Relaxed structures from a DFT study of atomic Cl adsorbed on bare β-Si3N4(0001)

They can include metastable forms and reference structures, such as a clean host or a free molecule. Learned potentials proposed many of the starting structures, and made any amorphous part.

A slab (ClH18N60Si45, net moment 1 μB), relaxed in r2SCAN+rVV10 with the first 60 atoms held:
124
Lattice="13.1581 0 0 -6.5791 11.3953 0 0 0 24" pbc="T T F"
H 10.907 0.976 5
H 6.859 1.361 5
H 1.971 1.461 5
H 4.328 4.775 5
H 0.28 5.159 5
H 8.55 5.26 5
H -2.251 8.573 5
H 6.859 8.957 5
H 1.971 9.058 5
H 4.546 1.866 5.36
H -0.657 2.727 5.36
H 9.268 3.005 5.359
H -2.033 5.664 5.36
H 5.922 6.525 5.36
H 2.689 6.803 5.359
H 4.546 9.463 5.36
H -0.657 10.323 5.36
H -3.89 10.602 5.359
N 8.772 0 6.197
Si 10.487 0.212 6.197
Si 7.731 1.379 6.197
Si 1.52 2.207 6.197
N -0.203 2.392 6.197
N 4.609 2.426 6.197
N 8.752 2.779 6.197
N 2.193 3.798 6.197
Si 3.908 4.011 6.197
Si 1.152 5.177 6.197
Si 8.099 6.006 6.197
N -1.97 6.225 6.197
N 6.376 6.191 6.197
N 2.173 6.577 6.197
N -4.386 7.597 6.197
Si -2.672 7.809 6.197
Si 7.731 8.975 6.197
Si 1.52 9.804 6.197
N -0.203 9.989 6.197
N 4.609 10.023 6.197
N -4.406 10.375 6.197
N 4.386 0 7.649
N 10.985 1.02 7.649
N 1.97 1.372 7.649
N 6.782 1.406 7.649
Si 5.059 1.591 7.649
Si -1.152 2.42 7.649
Si 9.251 3.586 7.649
N -2.193 3.799 7.649
N 4.406 4.818 7.649
N 0.203 5.205 7.649
N 8.549 5.171 7.649
Si -1.52 5.389 7.649
Si 5.427 6.218 7.649
Si 2.672 7.384 7.649
N 4.386 7.597 7.649
N -2.173 8.617 7.649
N 1.97 8.969 7.649
N 6.782 9.003 7.649
Si 5.059 9.188 7.649
Si -1.152 10.017 7.649
Si -3.908 11.183 7.649
N 8.776 0.005 9.117
Si 10.505 0.181 9.069
Si 7.748 1.407 9.073
Si 1.493 2.187 9.125
N -0.229 2.363 9.097
N 4.651 2.415 9.111
N 8.747 2.82 9.114
N 2.197 3.781 9.121
Si 3.92 3.982 9.072
Si 1.172 5.187 9.07
Si 8.065 6.008 9.073
N -1.927 6.213 9.113
N 6.345 6.157 9.113
N 2.153 6.615 9.11
N -4.384 7.596 9.123
Si -2.654 7.783 9.074
Si 7.748 9.004 9.074
Si 1.488 9.809 9.07
N -0.233 9.957 9.112
N 4.656 10.014 9.113
N -4.419 10.417 9.109
N 10.92 1.034 10.54
N 6.82 1.334 10.547
N 4.312 4.838 10.536
N 0.235 5.107 10.543
N 8.594 5.226 10.542
N -2.24 8.614 10.546
N 6.808 8.911 10.541
N 2.027 9.049 10.538
N 4.39 0.005 10.584
N 1.952 1.399 10.629
Si 5.082 1.585 10.635
Si -1.175 2.424 10.573
Si 9.246 3.61 10.637
N -2.187 3.807 10.606
Si -1.485 5.394 10.635
Si 5.396 6.206 10.631
Si 2.662 7.417 10.632
N 4.378 7.599 10.588
Si 5.079 9.171 10.635
Si -1.174 10.004 10.636
Si -3.902 11.189 10.641
Si 7.957 1.467 11.796
Si 3.85 3.79 11.79
Si 1.395 5.272 11.773
Si 7.899 6.12 11.803
Si -2.712 7.566 11.797
Si 7.951 9.002 11.789
Si 1.337 9.956 11.793
Si 3.88 11.377 11.797
N -0.224 2.317 11.967
N 4.649 2.422 12.017
N 8.77 2.823 12.041
N -1.921 6.195 12.042
N 6.319 6.165 12.036
N 2.144 6.662 12.032
N -0.242 9.986 12.036
N 4.65 9.998 12.034
N -4.308 10.296 11.999
Si 1.459 2.207 12.109
N 2.185 3.832 12.229
N 8.78 0.004 12.255
N 8.769 7.544 12.266
Cl 1.962 1.304 13.845
